Relaxed point defects in InYSe2 (R-3m)

Each is one defect in a periodic cell, named by the atoms that it adds and removes. Nearby atoms may have rearranged, and its site needn't be the most stable one. Unless it was free, the lattice is the bulk crystal's, which may come from another functional.

One Se vacancy (In12Se23Y12, charge +2), relaxed in r2SCAN:
47
Lattice="-8.2743 2.3886 -7.7187 -2.0686 -8.3601 -7.7187 -10.3429 1.1943 7.7187" pbc="T T T"
Y -10.335 -3.352 -11.745
Se -6.236 -5.986 -10.026
Se -12.357 -2.369 -10.018
Se -8.302 -2.404 -10.03
In -10.328 -1.211 -7.862
In -16.538 -4.767 -7.799
In -8.298 2.371 -7.656
In -12.356 -4.787 -7.408
In -8.328 -4.805 -7.393
Se -14.435 -3.61 -5.506
Se -6.269 -3.616 -5.491
Se -12.504 -0.053 -5.523
Se -8.278 -7.156 -5.417
Se -4.064 -7.208 -5.358
Se -18.667 -3.61 -5.417
Se -10.34 -3.589 -5.417
Se -8.276 0.085 -5.354
Y -10.555 1.073 -4.009
Y -6.003 1.088 -4.023
Y -16.568 -2.4 -3.896
Y -4.139 -2.39 -3.899
Y -14.455 -5.975 -3.843
Y -10.323 -5.958 -3.773
Y -6.168 -5.982 -3.831
Y -12.44 -2.412 -3.829
Y -8.267 -2.35 -3.828
Y -14.514 1.183 -3.833
Se -10.366 -1.163 -2.273
Se -6.161 -1.159 -2.296
Se -2.087 -1.206 -2.259
Se -12.397 2.355 -2.276
Se -12.432 -4.774 -2.211
Se -8.244 -4.761 -2.236
Se -14.526 -1.219 -2.233
Se -16.554 2.37 -2.213
In -12.355 0.037 -0.18
In -14.523 -3.611 -0.073
In -10.33 -3.574 -0.084
In -6.22 -3.595 -0.068
In -16.593 -0.021 -0.085
In -4.141 0.023 -0.143
In -8.252 0.062 0.307
Se -12.393 -2.299 2.156
Se -8.276 -2.332 2.208
Se -14.396 1.168 2.158
Se -10.298 1.223 2.282
Y -10.333 -1.167 3.872

One Se vacancy (In12Se23Y12, charge -2, atomic moments summing to 1 μB), loosely relaxed in r2SCAN:
47
Lattice="-8.2743 2.3886 -7.7187 -2.0686 -8.3601 -7.7187 -10.3429 1.1943 7.7187" pbc="T T T"
Y -10.388 -3.539 -11.561
Se -12.455 -2.34 -9.958
Se -6.235 -6.011 -9.896
Se -8.348 -2.36 -9.889
In -10.508 -5.944 -9.509
In -10.486 -1.311 -7.78
In -2.074 -8.283 -7.668
In -8.486 -4.88 -7.691
In -6.26 -1.199 -7.653
In -16.498 -4.662 -7.622
Se -4.186 -7.133 -5.458
Se -10.388 -3.591 -5.463
Se -6.214 -3.57 -5.45
Se -8.311 -7.15 -5.394
Se -14.574 -3.576 -5.404
Se -18.635 -3.548 -5.403
Se -12.505 0.044 -5.443
Se -8.305 0.051 -5.44
Y -12.49 -2.399 -3.903
Y -8.326 -2.39 -3.912
Y -4.146 -2.378 -3.858
Y -14.494 -5.963 -3.825
Y -10.396 -5.954 -3.836
Y -6.233 -5.954 -3.804
Y -14.519 1.227 -3.754
Y -10.411 1.212 -3.846
Y -6.244 1.208 -3.816
Y -16.584 -2.404 -3.727
Se -10.44 -1.21 -2.365
Se -6.218 -1.216 -2.3
Se -12.453 -4.749 -2.23
Se -8.314 -4.725 -2.246
Se -14.48 -1.197 -2.168
Se -2.143 -1.169 -2.177
Se -16.586 2.441 -2.151
Se -12.453 2.417 -2.214
In -8.388 -0.167 -0.382
In -14.48 -3.554 -0.008
In -6.382 -3.396 0.04
In -10.143 -3.233 0.098
In -4.251 0.057 0.086
In -12.279 0.182 0.097
Se -12.395 -2.336 2.279
Se -14.504 1.238 2.253
Se -10.372 1.198 2.336
Se -8.319 -2.425 2.498
Y -10.373 -1.141 3.964

One Se vacancy (In12Se23Y12, charge +1, atomic moments summing to 0.4 μB), relaxed in r2SCAN:
47
Lattice="-8.2743 2.3886 -7.7187 -2.0686 -8.3601 -7.7187 -10.3429 1.1943 7.7187" pbc="T T T"
In -10.343 -5.976 -15.386
Y -10.342 -3.488 -11.656
Se -6.233 -5.984 -9.99
Se -12.376 -2.38 -10.001
Se -8.298 -2.404 -9.992
In -4.185 -4.803 -7.755
In -10.337 -1.192 -7.832
In -6.247 -1.218 -7.759
In -16.524 -4.764 -7.746
In -12.277 -4.843 -7.608
In -8.407 -4.849 -7.636
Se -14.456 -3.593 -5.48
Se -6.236 -3.598 -5.481
Se -12.437 -0.015 -5.466
Se -8.281 -7.155 -5.446
Se -4.096 -7.189 -5.409
Se -18.639 -3.594 -5.44
Se -10.34 -3.592 -5.444
Se -8.275 0.046 -5.408
Y -14.459 -5.968 -3.854
Y -6.187 -5.975 -3.853
Y -16.558 -2.394 -3.877
Y -8.27 -2.371 -3.852
Y -4.143 -2.391 -3.883
Y -10.439 1.139 -3.935
Y -6.125 1.149 -3.936
Y -10.333 -5.965 -3.812
Y -12.423 -2.409 -3.84
Y -14.503 1.196 -3.844
Se -10.347 -1.171 -2.256
Se -6.181 -1.168 -2.281
Se -2.079 -1.199 -2.259
Se -12.394 2.373 -2.259
Se -12.426 -4.774 -2.226
Se -8.255 -4.767 -2.246
Se -14.504 -1.206 -2.238
Se -16.552 2.376 -2.227
In -12.391 0.014 -0.13
In -4.133 0.008 -0.109
In -10.32 -3.568 -0.027
In -6.222 -3.589 -0.01
In -8.265 0.16 0.096
Se -12.389 -2.377 2.222
Se -8.272 -2.361 2.236
Se -14.462 1.21 2.223
Se -10.313 1.213 2.258
Y -10.33 -1.175 3.864

One Se vacancy (In12Se23Y12, charge -1, atomic moments summing to 0.5 μB), loosely relaxed in r2SCAN:
47
Lattice="-8.2743 2.3886 -7.7187 -2.0686 -8.3601 -7.7187 -10.3429 1.1943 7.7187" pbc="T T T"
Y -10.356 -3.537 -11.596
Se -6.176 -5.952 -9.937
Se -12.448 -2.359 -9.946
Se -8.273 -2.4 -9.944
In -11.686 -5.29 -8.861
In -8.882 -5.235 -8.788
In -4.2 -4.737 -7.672
In -14.491 -1.18 -7.653
In -6.234 -1.23 -7.69
In -16.476 -4.712 -7.61
In -10.364 -1.493 -7.641
Se -8.288 -7.155 -5.383
Se -4.136 -7.154 -5.421
Se -18.622 -3.57 -5.414
Se -14.469 -3.562 -5.421
Se -6.204 -3.543 -5.434
Se -12.426 0.011 -5.417
Se -8.277 0.051 -5.362
Se -10.35 -3.546 -5.327
Y -6.24 -5.934 -3.856
Y -10.396 1.185 -3.866
Y -14.438 -5.963 -3.824
Y -10.348 -5.94 -3.819
Y -16.514 -2.366 -3.836
Y -12.421 -2.401 -3.797
Y -8.283 -2.387 -3.819
Y -4.149 -2.376 -3.829
Y -14.51 1.222 -3.815
Y -6.178 1.187 -3.843
Se -12.424 -4.765 -2.161
Se -8.269 -4.757 -2.191
Se -14.491 -1.166 -2.179
Se -10.351 -1.151 -2.209
Se -6.188 -1.167 -2.218
Se -2.088 -1.189 -2.198
Se -16.55 2.407 -2.172
Se -12.429 2.424 -2.228
In -8.273 0.275 -0.332
In -0.038 -0.024 -0.046
In -10.289 -3.516 0.091
In -4.229 0.065 0.131
In -12.265 0.155 0.096
Se -12.398 -2.363 2.285
Se -8.283 -2.375 2.32
Se -14.472 1.239 2.292
Se -10.327 1.199 2.35
Y -10.338 -1.152 3.919

One Se vacancy (In12Se23Y12, charge -3, atomic moments summing to 0.5 μB), loosely relaxed in r2SCAN:
47
Lattice="-8.2743 2.3886 -7.7187 -2.0686 -8.3601 -7.7187 -10.3429 1.1943 7.7187" pbc="T T T"
Y -10.379 -3.562 -11.503
Se -6.197 -6.033 -9.96
Se -12.438 -2.352 -9.88
Se -8.339 -2.345 -9.882
In -10.44 -5.973 -9.576
In -8.296 -4.829 -7.958
In -4.22 -4.738 -7.658
In -10.454 -1.311 -7.718
In -16.551 -4.653 -7.603
In -6.288 -1.301 -7.641
Se -10.374 -3.59 -5.497
Se -12.549 0.043 -5.469
Se -8.308 0.022 -5.491
Se -4.219 -7.12 -5.434
Se -14.603 -3.57 -5.449
Se -18.648 -3.548 -5.385
Se -8.289 -7.167 -5.323
Se -6.149 -3.576 -5.344
Y -12.495 -2.428 -3.951
Y -14.5 -5.97 -3.869
Y -10.402 -5.941 -3.86
Y -8.316 -2.396 -3.936
Y -10.4 1.195 -3.856
Y -4.136 -2.378 -3.787
Y -6.267 1.21 -3.802
Y -6.223 -5.953 -3.739
Y -16.592 -2.405 -3.737
Y -14.519 1.215 -3.719
Se -10.467 -1.242 -2.428
Se -12.458 -4.758 -2.279
Se -6.244 -1.214 -2.276
Se -8.343 -4.721 -2.244
Se -14.479 -1.228 -2.181
Se -2.114 -1.139 -2.17
Se -12.45 2.385 -2.175
Se -16.603 2.452 -2.151
In -8.447 -0.126 -0.444
In -12.423 -7.053 -0.011
In -6.393 -3.365 0.045
In -10.081 -3.067 0.1
In -12.303 0.149 0.125
In -4.302 0.155 0.206
Se -14.496 1.194 2.238
Se -12.413 -2.337 2.315
Se -10.37 1.164 2.32
Se -8.313 -2.411 2.509
Y -10.385 -1.162 3.975

One Y vacancy (In12Se24Y11, charge -3), relaxed in r2SCAN:
47
Lattice="-8.2743 2.3886 -7.7187 -2.0686 -8.3601 -7.7187 -10.3429 1.1943 7.7187" pbc="T T T"
Y -10.338 -3.602 -11.583
Se -6.206 -5.956 -10.057
Se -8.257 -2.406 -10.058
Se -12.372 -2.388 -9.976
Se -10.308 -5.956 -9.943
In -16.618 -4.783 -7.94
In -12.337 -4.782 -7.498
In -8.236 -4.758 -7.454
In -10.324 -1.136 -7.412
Se -8.14 -7.217 -5.532
Se -18.645 -3.602 -5.497
Se -14.437 -3.578 -5.531
Se -10.316 -3.448 -5.534
Se -4.139 -7.189 -5.392
Se -6.245 -3.61 -5.367
Se -12.358 0.027 -5.366
Se -8.29 0.005 -5.392
Y -16.569 -2.406 -3.974
Y -14.453 -5.97 -3.927
Y -12.389 -2.44 -3.863
Y -4.139 -2.395 -3.864
Y -14.508 1.232 -3.862
Y -6.215 1.202 -3.863
Y -6.226 -5.973 -3.8
Y -8.282 -2.413 -3.8
Y -10.309 1.208 -3.752
Se -14.529 -1.228 -2.354
Se -2.027 -1.175 -2.367
Se -6.181 -1.168 -2.26
Se -12.54 -4.736 -2.189
Se -10.37 -1.233 -2.202
Se -16.572 2.248 -2.187
Se -12.454 2.376 -2.205
Se -8.153 -4.713 -2.102
In -14.539 -3.574 -0.32
In -6.138 -3.548 -0.268
In -16.568 -0.068 -0.318
In -10.373 -3.654 -0.226
In -8.24 0.062 0.22
In -12.475 -0.043 0.257
In -4.077 -0.021 0.311
Se -10.462 1.121 2.095
Se -8.244 -2.36 2.187
Se -12.431 -2.421 2.255
Se -14.514 1.186 2.253
Y -10.323 -1.179 3.792
In -10.381 1.165 7.447

One In vacancy (In11Se24Y12, charge -1), relaxed in r2SCAN:
47
Lattice="-8.2743 2.3886 -7.7187 -2.0686 -8.3601 -7.7187 -10.3429 1.1943 7.7187" pbc="T T T"
Y -10.337 -3.595 -11.596
Se -10.343 -5.973 -9.97
Se -6.197 -5.975 -9.976
Se -12.406 -2.39 -9.974
Se -8.273 -2.384 -9.979
In -16.656 -4.78 -7.72
In -12.414 -4.763 -7.723
In -8.253 -4.767 -7.705
In -10.28 -1.105 -7.717
Se -8.268 -7.158 -5.479
Se -4.129 -7.163 -5.462
Se -18.608 -3.578 -5.468
Se -14.474 -3.58 -5.476
Se -10.33 -3.585 -5.48
Se -6.204 -3.58 -5.47
Se -12.4 0.005 -5.477
Se -8.264 0.002 -5.465
Y -14.465 -5.976 -3.854
Y -10.34 -5.973 -3.85
Y -6.189 -5.978 -3.871
Y -16.555 -2.394 -3.873
Y -12.4 -2.401 -3.86
Y -8.271 -2.374 -3.869
Y -4.124 -2.385 -3.857
Y -14.485 1.206 -3.859
Y -10.332 1.198 -3.875
Y -6.212 1.204 -3.877
Se -12.413 -4.777 -2.267
Se -8.275 -4.78 -2.254
Se -14.473 -1.196 -2.265
Se -10.344 -1.191 -2.253
Se -6.2 -1.191 -2.257
Se -2.07 -1.196 -2.269
Se -16.545 2.385 -2.269
Se -12.408 2.384 -2.254
In -14.429 -3.666 -0.017
In -10.392 -3.675 0.008
In -6.201 -3.58 -0.007
In -12.419 -0.011 -0.02
In -8.262 -0.009 0.004
In -4.014 0.003 -0.01
In -16.59 0.082 0
Se -12.399 -2.389 2.247
Se -8.269 -2.386 2.243
Se -14.478 1.198 2.245
Se -10.33 1.197 2.24
Y -10.337 -1.181 3.871

One interstitial Se atom (In12Se25Y12, charge -2), relaxed in r2SCAN:
49
Lattice="-8.2743 2.3886 -7.7187 -2.0686 -8.3601 -7.7187 -10.3429 1.1943 7.7187" pbc="T T T"
Y -10.338 -3.609 -11.484
Se -6.207 -5.864 -10.007
Se -8.187 -2.434 -10.015
Se -12.405 -2.308 -10.005
Se -10.349 -5.976 -9.844
In -4.125 -5.14 -7.751
In -10.192 -1.12 -7.764
In -16.606 -4.858 -7.681
In -12.426 -4.812 -7.679
In -8.18 -4.714 -7.679
In -6.512 -1.043 -7.747
In -8.333 2.362 -7.633
Se -14.47 -3.623 -5.589
Se -12.313 0.059 -5.566
Se -8.256 -7.131 -5.518
Se -18.708 -3.634 -5.485
Se -10.307 -3.584 -5.518
Se -4.143 -7.218 -5.273
Se -6.48 -3.74 -5.306
Se -8.32 0.026 -5.275
Y -4.149 -2.399 -4.268
Y -16.546 -2.384 -4.025
Y -12.414 -2.38 -4.01
Y -14.477 1.191 -4.008
Y -10.3 -5.948 -3.854
Y -14.459 -5.933 -3.83
Y -6.224 1.215 -3.766
Y -6.234 -5.991 -3.744
Y -8.306 -2.402 -3.747
Y -10.375 1.177 -3.739
Se -14.485 -1.196 -2.641
Se -2.121 -1.225 -2.352
Se -12.362 -4.716 -2.324
Se -6.133 -1.229 -2.289
Se -16.476 2.398 -2.317
Se -10.428 -1.26 -2.247
Se -12.513 2.349 -2.246
Se -8.303 -4.793 -2.127
In -6.123 -3.534 -0.149
In -10.436 -3.591 0.038
In -8.312 0.005 0.031
In -12.227 0.105 -0.026
In -4.008 0.091 -0.043
Se -14.563 -1.256 0.558
Se -8.302 -2.355 2.126
Se -10.282 1.234 2.345
Se -12.174 -2.537 2.36
Se -14.489 1.466 2.36
Y -10.298 -1.194 3.884

One interstitial Se atom (In12Se25Y12, charge -1, atomic moments summing to 0.7 μB), relaxed in r2SCAN:
49
Lattice="-8.2743 2.3886 -7.7187 -2.0686 -8.3601 -7.7187 -10.3429 1.1943 7.7187" pbc="T T T"
Y -10.319 -3.588 -11.484
Se -6.152 -5.889 -9.977
Se -8.183 -2.383 -9.996
Se -12.382 -2.296 -9.988
Se -10.326 -5.958 -9.85
In -3.994 -5.261 -7.787
In -10.253 -1.109 -7.821
In -6.598 -0.842 -7.799
In -16.622 -4.798 -7.658
In -12.389 -4.747 -7.709
In -8.153 -4.707 -7.676
In -8.313 2.365 -7.632
Se -14.471 -3.586 -5.577
Se -8.202 -7.144 -5.516
Se -10.286 -3.536 -5.516
Se -12.308 0.057 -5.548
Se -18.673 -3.615 -5.446
Se -4.138 -7.195 -5.261
Se -6.482 -3.742 -5.258
Se -8.296 0.016 -5.251
Y -4.154 -2.393 -4.188
Y -10.296 -5.949 -3.96
Y -16.521 -2.375 -3.965
Y -12.396 -2.372 -3.993
Y -14.455 1.194 -3.993
Y -14.443 -5.941 -3.888
Y -6.194 1.224 -3.756
Y -6.213 -6.02 -3.705
Y -8.319 -2.372 -3.703
Y -10.353 1.188 -3.737
Se -14.445 -1.178 -2.561
Se -12.336 -4.751 -2.393
Se -2.085 -1.209 -2.378
Se -16.491 2.427 -2.392
Se -6.113 -1.215 -2.264
Se -8.321 -4.809 -2.164
Se -10.45 -1.206 -2.159
Se -12.476 2.303 -2.161
In -6.148 -3.552 -0.065
In -12.528 -0.062 -0.079
In -4.021 0.031 -0.092
In -8.243 0.004 0
In -10.389 -3.641 0.062
Se -14.855 -1.388 0.653
Se -8.268 -2.382 2.138
Se -10.329 1.205 2.175
Se -12.208 -2.518 2.308
Se -14.486 1.444 2.324
Y -10.301 -1.181 3.816

One interstitial Y atom (In12Se24Y13, charge +3), relaxed in r2SCAN:
49
Lattice="-8.2743 2.3886 -7.7187 -2.0686 -8.3601 -7.7187 -10.3429 1.1943 7.7187" pbc="T T T"
In -10.299 -5.946 -15.337
Y -10.373 -3.608 -11.576
Se -10.35 -5.977 -9.99
Se -6.19 -6.011 -10
Se -8.302 -2.349 -10.003
Se -12.42 -2.46 -9.906
In -4.161 -5.364 -8.073
In -6.722 -0.93 -8.085
In -8.289 -4.786 -7.782
In -16.532 -4.753 -7.716
In -12.35 -4.686 -7.656
In -14.542 -1.229 -7.669
In -10.453 -1.204 -7.638
Se -8.256 -7.162 -5.458
Se -4.135 -7.148 -5.52
Se -14.481 -3.577 -5.462
Se -10.33 -3.567 -5.459
Se -12.438 -0.015 -5.468
Se -8.256 -0.01 -5.526
Se -18.613 -3.579 -5.448
Se -6.111 -3.528 -5.415
Y -14.46 -6.002 -3.913
Y -10.33 -5.963 -3.886
Y -6.191 -5.96 -3.854
Y -16.569 -2.399 -3.891
Y -12.402 -2.404 -3.881
Y -8.257 -2.382 -3.854
Y -14.489 1.209 -3.881
Y -10.325 1.202 -3.939
Y -6.239 1.181 -3.859
Y -4.121 -2.381 -3.528
Se -12.432 -4.797 -2.274
Se -8.281 -4.782 -2.276
Se -10.337 -1.163 -2.277
Se -16.578 2.38 -2.271
Se -12.38 2.378 -2.278
Se -14.489 -1.201 -2.211
Se -6.27 -1.166 -2.187
Se -1.993 -1.15 -2.194
In -11.878 0.311 -0.354
In -10.316 -3.579 0.002
In -4.202 -0.092 0.085
In -8.167 0.011 0.058
Y -14.463 -1.186 0.621
Se -10.322 1.208 2.192
Se -12.503 -2.351 2.295
Se -8.269 -2.391 2.255
Se -14.494 1.093 2.294
Y -10.359 -1.161 3.805

One interstitial Y atom (In12Se24Y13, charge +2, atomic moments summing to 0.5 μB), relaxed in r2SCAN:
49
Lattice="-8.2743 2.3886 -7.7187 -2.0686 -8.3601 -7.7187 -10.3429 1.1943 7.7187" pbc="T T T"
Y -10.359 -3.59 -11.522
Se -6.141 -5.995 -10.005
Se -8.261 -2.315 -10.003
Se -10.314 -5.954 -9.9
Se -12.406 -2.409 -9.859
In -3.899 -5.626 -7.957
In -6.82 -0.576 -7.968
In -8.189 -4.729 -7.759
In -16.627 -4.774 -7.714
In -12.34 -4.668 -7.692
In -14.525 -1.219 -7.685
In -10.363 -1.157 -7.655
Se -8.182 -7.151 -5.502
Se -14.5 -3.573 -5.517
Se -10.286 -3.51 -5.5
Se -12.377 0.019 -5.48
Se -18.654 -3.599 -5.428
Se -6.158 -3.556 -5.371
Se -4.16 -7.18 -5.307
Se -8.299 -0.016 -5.312
Y -14.478 -5.985 -3.973
Y -10.293 -5.943 -4.003
Y -16.571 -2.401 -3.904
Y -12.411 -2.388 -3.931
Y -14.479 1.195 -3.934
Y -6.193 -5.965 -3.775
Y -8.261 -2.38 -3.776
Y -10.335 1.197 -3.787
Y -6.222 1.186 -3.808
Y -4.126 -2.383 -3.603
Se -12.362 -4.795 -2.442
Se -16.539 2.439 -2.443
Se -14.49 -1.2 -2.281
Se -1.994 -1.149 -2.274
Se -8.314 -4.799 -2.248
Se -10.383 -1.204 -2.189
Se -12.44 2.357 -2.189
Se -6.219 -1.175 -2.143
In -11.978 0.25 -0.257
In -10.382 -3.651 0.006
In -0.12 -0.079 -0.036
In -8.139 0.009 0.025
In -4.107 -0.036 0.054
Y -14.633 -1.283 0.504
Se -10.349 1.192 2.111
Se -8.277 -2.408 2.201
Se -12.538 -2.371 2.267
Se -14.528 1.077 2.267
Y -10.356 -1.184 3.745

One interstitial In atom (In13Se24Y12, charge +3), loosely relaxed in r2SCAN:
49
Lattice="-8.2743 2.3886 -7.7187 -2.0686 -8.3601 -7.7187 -10.3429 1.1943 7.7187" pbc="T T T"
In -10.317 -5.958 -15.354
Y -10.349 -3.624 -11.428
Se -10.397 -6.002 -9.904
Se -6.232 -5.92 -9.862
Se -12.453 -2.453 -9.863
Se -8.241 -2.437 -9.866
In -8.272 -4.776 -7.66
In -4.145 -4.795 -7.689
In -16.578 -4.727 -7.659
In -14.505 -1.212 -7.672
In -10.333 -1.199 -7.652
In -6.223 -1.191 -7.69
In -12.401 -4.758 -7.637
Se -8.302 -7.118 -5.453
Se -4.096 -7.101 -5.452
Se -10.316 -3.629 -5.454
Se -12.402 0.005 -5.474
Se -8.197 0.004 -5.451
Se -18.644 -3.597 -5.385
Se -14.515 -3.646 -5.417
Se -6.147 -3.549 -5.405
Y -12.411 -2.46 -3.977
Y -14.54 1.231 -3.977
Y -10.291 1.225 -3.985
Y -6.199 -5.929 -3.885
Y -16.595 -2.418 -3.862
Y -8.235 -2.405 -3.885
Y -10.29 -5.939 -3.737
Y -6.244 1.21 -3.708
Y -14.481 -5.901 -3.619
Y -4.185 -2.416 -3.604
Se -14.457 -1.181 -2.302
Se -10.356 -1.195 -2.296
Se -12.419 2.377 -2.296
Se -8.246 -4.762 -2.211
Se -12.374 -4.717 -2.184
Se -16.478 2.391 -2.186
Se -6.283 -1.198 -2.144
Se -2.071 -1.197 -2.125
In -12.404 0.004 -1.264
In -10.313 -3.635 0.061
In -8.256 -0.004 0.08
In -4.138 0.01 0.07
In -12.421 -0.004 1.388
Se -8.345 -2.389 2.302
Se -12.404 -2.379 2.416
Se -14.469 1.196 2.418
Se -10.362 1.183 2.421
Y -10.283 -1.23 4.097

One interstitial In atom (In13Se24Y12, charge +2, atomic moments summing to 0.7 μB), loosely relaxed in r2SCAN:
49
Lattice="-8.2743 2.3886 -7.7187 -2.0686 -8.3601 -7.7187 -10.3429 1.1943 7.7187" pbc="T T T"
In -10.327 -5.963 -15.338
Y -10.342 -3.64 -11.417
Se -10.421 -6.024 -9.885
Se -6.213 -5.939 -9.879
Se -12.444 -2.428 -9.875
Se -8.248 -2.41 -9.88
In -16.579 -4.753 -7.652
In -8.265 -4.771 -7.661
In -4.143 -4.795 -7.676
In -14.489 -1.199 -7.706
In -10.332 -1.199 -7.66
In -6.223 -1.189 -7.679
In -12.402 -4.752 -7.64
Se -12.415 -0.001 -5.467
Se -8.277 -7.117 -5.44
Se -4.105 -7.128 -5.445
Se -18.65 -3.603 -5.385
Se -14.517 -3.637 -5.427
Se -10.303 -3.605 -5.439
Se -6.157 -3.552 -5.42
Se -8.223 0.008 -5.446
Y -12.412 -2.453 -3.96
Y -14.538 1.227 -3.961
Y -10.313 1.21 -3.954
Y -6.193 -5.925 -3.876
Y -16.602 -2.419 -3.861
Y -8.229 -2.4 -3.871
Y -14.476 -5.938 -3.697
Y -10.269 -5.928 -3.7
Y -4.165 -2.407 -3.678
Y -6.249 1.219 -3.705
Se -14.49 -1.2 -2.316
Se -10.348 -1.208 -2.292
Se -12.425 2.4 -2.297
Se -12.4 -4.723 -2.188
Se -8.209 -4.74 -2.187
Se -6.253 -1.202 -2.157
Se -2.068 -1.195 -2.153
Se -16.499 2.37 -2.191
In -12.426 0.002 -1.178
In -10.34 -3.623 0.065
In -8.249 -0.004 0.082
In -4.136 0.009 0.06
In -12.376 0.005 1.519
Se -8.341 -2.393 2.291
Se -12.44 -2.529 2.395
Se -14.593 1.236 2.394
Se -10.184 1.296 2.395
Y -10.317 -1.207 4.015

Se in place of one Y atom (In12Se25Y11, charge -1), relaxed in r2SCAN:
48
Lattice="-8.2743 2.3886 -7.7187 -2.0686 -8.3601 -7.7187 -10.3429 1.1943 7.7187" pbc="T T T"
Y -10.319 -3.566 -11.576
Se -10.342 -5.962 -9.973
Se -6.28 -5.972 -10.001
Se -12.429 -2.395 -9.988
Se -8.233 -2.333 -10.023
In -4.414 -4.632 -7.914
In -16.59 -4.789 -7.789
In -12.365 -4.759 -7.643
In -8.186 -4.8 -7.581
In -10.312 -1.286 -7.549
Se -7.882 -7.34 -5.841
Se -18.613 -3.595 -5.47
Se -12.365 -0.115 -5.456
Se -4.055 -7.168 -5.437
Se -14.454 -3.588 -5.426
Se -6.285 -3.521 -5.364
Se -8.308 -0.057 -5.419
Se -10.374 -3.708 -5.328
Y -14.434 1.246 -3.998
Se -10.351 -5.989 -3.863
Y -6.197 -5.995 -3.938
Y -16.558 -2.377 -3.898
Y -4.131 -2.389 -3.864
Y -6.222 1.177 -3.865
Y -14.487 -5.951 -3.784
Y -8.313 -2.411 -3.76
Y -10.329 1.18 -3.825
Y -12.449 -2.442 -3.731
Se -1.984 -1.257 -2.363
Se -16.517 2.513 -2.403
Se -8.382 -4.91 -2.329
Se -14.518 -1.078 -2.266
Se -12.434 2.39 -2.297
Se -10.387 -1.198 -2.184
Se -6.197 -1.207 -2.206
Se -12.799 -4.603 -1.886
In -16.58 0.088 -0.157
In -10.444 -3.652 -0.093
In -6.288 -3.656 -0.14
In -12.335 0.067 0.089
In -8.165 0.062 0.082
In -3.854 -0.149 0.191
Se -12.416 -2.382 2.196
Se -8.225 -2.388 2.183
Se -14.459 1.199 2.261
Se -10.221 1.327 2.328
Y -10.306 -1.181 3.752
In -10.437 1.218 7.583

Se in place of one Y atom (In12Se25Y11, charge -3), relaxed in r2SCAN:
48
Lattice="-8.2743 2.3886 -7.7187 -2.0686 -8.3601 -7.7187 -10.3429 1.1943 7.7187" pbc="T T T"
Y -10.315 -3.533 -11.575
Se -6.191 -5.943 -10.087
Se -8.246 -2.38 -10.08
Se -12.387 -2.35 -10.014
Se -10.318 -5.934 -9.934
In -16.562 -4.713 -7.8
In -8.235 -4.746 -7.609
In -12.355 -4.733 -7.548
In -6.023 -1.593 -7.546
In -10.356 -1.108 -7.398
Se -7.93 -7.181 -5.811
Se -14.454 -3.546 -5.572
Se -18.669 -3.601 -5.524
Se -10.297 -3.417 -5.539
Se -4.109 -7.159 -5.366
Se -8.299 0.038 -5.4
Se -6.24 -3.52 -5.347
Se -12.376 0.076 -5.349
Y -14.439 -5.942 -3.999
Y -16.593 -2.366 -3.997
Y -12.394 -2.405 -3.895
Y -14.605 1.354 -3.879
Y -6.238 -5.944 -3.842
Y -8.307 -2.377 -3.766
Y -4.076 -2.352 -3.836
Y -6.225 1.235 -3.846
Y -10.357 1.245 -3.739
Se -14.531 -1.201 -2.474
Se -1.967 -1.107 -2.435
Se -6.167 -1.124 -2.253
Se -12.593 -4.681 -2.21
Se -10.393 -1.191 -2.184
Se -12.495 2.445 -2.224
Se -8.108 -4.65 -2.1
Se -16.616 1.832 -1.665
In -14.543 -3.506 -0.463
In -6.11 -3.498 -0.251
In -10.394 -3.642 -0.205
In -0.172 -0.004 -0.017
In -8.243 0.067 0.127
In -12.62 -0.098 0.152
In -3.906 -0.068 0.239
Se -10.666 1.137 1.814
Se -8.258 -2.368 2.142
Se -14.574 1.21 2.223
Se -12.397 -2.374 2.263
Y -10.228 -1.072 3.791
Se -8.257 0.989 4.195

Se in place of one Y atom (In12Se25Y11, charge -2, atomic moments summing to 0.6 μB), relaxed in r2SCAN:
48
Lattice="-8.2743 2.3886 -7.7187 -2.0686 -8.3601 -7.7187 -10.3429 1.1943 7.7187" pbc="T T T"
Y -10.315 -3.577 -11.573
Se -6.256 -5.954 -10.066
Se -8.207 -2.325 -10.084
Se -12.379 -2.386 -10.003
Se -10.311 -5.946 -9.944
In -16.594 -4.802 -7.853
In -8.128 -4.783 -7.554
In -12.35 -4.743 -7.58
In -10.302 -1.308 -7.378
Se -7.832 -7.327 -5.85
Se -18.645 -3.609 -5.504
Se -14.418 -3.585 -5.477
Se -4.075 -7.181 -5.378
Se -12.305 -0.087 -5.356
Se -8.336 -0.063 -5.362
Se -10.343 -3.711 -5.275
Se -6.302 -3.541 -5.31
Y -16.567 -2.386 -3.993
Y -14.446 1.27 -4.01
Y -14.464 -5.97 -3.875
Y -6.213 -5.974 -3.854
Y -4.133 -2.386 -3.863
Y -6.225 1.191 -3.87
Se -10.354 -6.024 -3.847
Y -12.437 -2.457 -3.721
Y -8.285 -2.417 -3.673
Y -10.323 1.194 -3.734
Se -1.966 -1.231 -2.418
Se -14.582 -1.1 -2.378
Se -16.55 2.496 -2.43
Se -6.156 -1.155 -2.206
Se -12.47 2.392 -2.248
Se -10.387 -1.215 -2.13
Se -8.095 -4.744 -2.021
Se -12.845 -4.608 -1.882
In -14.816 -3.374 -0.288
In -16.581 0.072 -0.309
In -6.108 -3.56 -0.247
In -0.158 0.005 -0.157
In -10.441 -3.665 -0.115
In -8.169 0.079 0.1
In -12.507 -0.022 0.229
In -3.792 -0.204 0.273
Se -10.523 1.153 2
Se -8.226 -2.36 2.125
Se -12.458 -2.429 2.194
Se -14.51 1.193 2.271
Y -10.337 -1.171 3.663
